Relaxed crystal structures

Mo3As (I-42m), relaxed in r2SCAN:
{"group": "I-42m", "cell": {"a": 9.978, "c": 4.936}, "sites": [["Mo", "8g", 0.3527, 0, 0.5], ["Mo", "8i", 0.0894, 0.0894, 0.2736], ["Mo", "8i", 0.2958, 0.2958, 0.2457], ["As", "8f", 0.2892, 0, 0]]}

Mo15As11 (Cm), relaxed in r2SCAN:
{"group": "Im", "cell": {"a": 9.621, "b": 9.738, "c": 9.608, "beta": 90.02}, "sites": [["Mo", "2a", 0, 0, 0], ["Mo", "4b", -0.0009, 0.3341, -0.0112], ["Mo", "2a", 0.3064, 0, 0.3649], ["Mo", "2a", 0.6256, 0, 0.286], ["Mo", "2a", 0.7001, 0, 0.612], ["Mo", "2a", 0.3806, 0, 0.6928], ["Mo", "4b", 0.3007, 0.3325, 0.3653], ["Mo", "4b", 0.6225, 0.335, 0.2922], ["Mo", "4b", 0.7048, 0.3324, 0.6123], ["Mo", "4b", 0.3736, 0.3308, 0.6843], ["As", "2a", 0.7153, 0, 0.0447], ["As", "2a", 0.941, 0, 0.7059], ["As", "2a", 0.2872, 0, 0.9335], ["As", "4b", 0.0596, 0.3241, 0.2739], ["As", "4b", 0.716, 0.3352, 0.0497], ["As", "4b", 0.9459, 0.3338, 0.7018], ["As", "4b", 0.2905, 0.3332, 0.9323]]}

Mo10As7 (Pm), relaxed in r2SCAN:
{"group": "Pm", "cell": {"a": 9.484, "b": 3.255, "c": 9.56, "beta": 90.58}, "sites": [["Mo", "1a", 0, 0, 0.005], ["Mo", "1a", 0.2901, 0, 0.3641], ["Mo", "1a", 0.6246, 0, 0.3047], ["Mo", "1a", 0.6976, 0, 0.6176], ["Mo", "1a", 0.3707, 0, 0.6986], ["Mo", "1b", 0.4915, 0.5, 0.4933], ["Mo", "1b", 0.7984, 0.5, 0.8748], ["Mo", "1b", 0.124, 0.5, 0.7966], ["Mo", "1b", 0.1977, 0.5, 0.1241], ["Mo", "1b", 0.8945, 0.5, 0.1915], ["As", "1a", 0.7212, 0, 0.0642], ["As", "1a", 0.9402, 0, 0.7132], ["As", "1a", 0.2854, 0, 0.9458], ["As", "1b", 0.5546, 0.5, 0.781], ["As", "1b", 0.2043, 0.5, 0.5473], ["As", "1b", 0.4461, 0.5, 0.2113], ["As", "1b", 0.8014, 0.5, 0.4379]]}

Mo10As7 (P1), no spin, relaxed in r2SCAN:
{"group": "P1", "cell": {"a": 6.946, "b": 6.977, "c": 6.465, "alpha": 76.64, "beta": 76.68, "gamma": 87.1}, "sites": [["Mo", "1a", 0.008, 0.008, 0.996], ["Mo", "1a", 0.0016, 0.0005, 0.5029], ["Mo", "1a", 0.3284, 0.9181, 0.1876], ["Mo", "1a", 0.3303, 0.9227, 0.6935], ["Mo", "1a", 0.0723, 0.3186, 0.1573], ["Mo", "1a", 0.0786, 0.3198, 0.6511], ["Mo", "1a", 0.6791, 0.0716, 0.311], ["Mo", "1a", 0.6754, 0.0682, 0.8181], ["Mo", "1a", 0.9297, 0.6776, 0.3502], ["Mo", "1a", 0.9289, 0.6739, 0.8515], ["As", "1a", 0.346, 0.2217, 0.3581], ["As", "1a", 0.7724, 0.3418, 0.9699], ["As", "1a", 0.779, 0.3428, 0.4753], ["As", "1a", 0.6594, 0.7645, 0.146], ["As", "1a", 0.6616, 0.7683, 0.6433], ["As", "1a", 0.2356, 0.6484, 0.0281], ["As", "1a", 0.2433, 0.652, 0.5317]]}

Mo25As19 (Cm), relaxed in r2SCAN:
{"group": "Cm", "cell": {"a": 13.555, "b": 3.282, "c": 34.468, "beta": 100.93}, "sites": [["Mo", "2a", 0.003, 0, 0.002], ["Mo", "2a", 0.6602, 0, 0.9892], ["Mo", "2a", 0.5809, 0, 0.0591], ["Mo", "2a", 0.3424, 0, 0.0173], ["Mo", "2a", 0.4367, 0, 0.9376], ["Mo", "2a", 0.6279, 0, 0.1968], ["Mo", "2a", 0.2774, 0, 0.1799], ["Mo", "2a", 0.1981, 0, 0.262], ["Mo", "2a", 0.9735, 0, 0.2131], ["Mo", "2a", 0.056, 0, 0.1337], ["Mo", "2a", 0.2228, 0, 0.3985], ["Mo", "2a", 0.8757, 0, 0.3823], ["Mo", "2a", 0.7942, 0, 0.4634], ["Mo", "2a", 0.5698, 0, 0.4147], ["Mo", "2a", 0.6513, 0, 0.3336], ["Mo", "2a", 0.8185, 0, 0.6001], ["Mo", "2a", 0.4715, 0, 0.5839], ["Mo", "2a", 0.39, 0, 0.6649], ["Mo", "2a", 0.1655, 0, 0.6163], ["Mo", "2a", 0.247, 0, 0.5352], ["Mo", "2a", 0.4134, 0, 0.8018], ["Mo", "2a", 0.0666, 0, 0.7857], ["Mo", "2a", 0.9847, 0, 0.867], ["Mo", "2a", 0.7595, 0, 0.8175], ["Mo", "2a", 0.8426, 0, 0.7368], ["As", "2a", 0.9339, 0, 0.0692], ["As", "2a", 0.8103, 0, 0.9561], ["As", "2a", 0.0889, 0, 0.9357], ["As", "2a", 0.8191, 0, 0.242], ["As", "2a", 0.5461, 0, 0.266], ["As", "2a", 0.4332, 0, 0.1522], ["As", "2a", 0.7057, 0, 0.1245], ["As", "2a", 0.416, 0, 0.4443], ["As", "2a", 0.142, 0, 0.4675], ["As", "2a", 0.0296, 0, 0.3528], ["As", "2a", 0.3037, 0, 0.3295], ["As", "2a", 1.0118, 0, 0.6459], ["As", "2a", 0.7377, 0, 0.669], ["As", "2a", 0.6252, 0, 0.5543], ["As", "2a", 0.8993, 0, 0.5311], ["As", "2a", 0.6068, 0, 0.8479], ["As", "2a", 0.3323, 0, 0.8701], ["As", "2a", 0.2203, 0, 0.7559], ["As", "2a", 0.4944, 0, 0.7328]]}
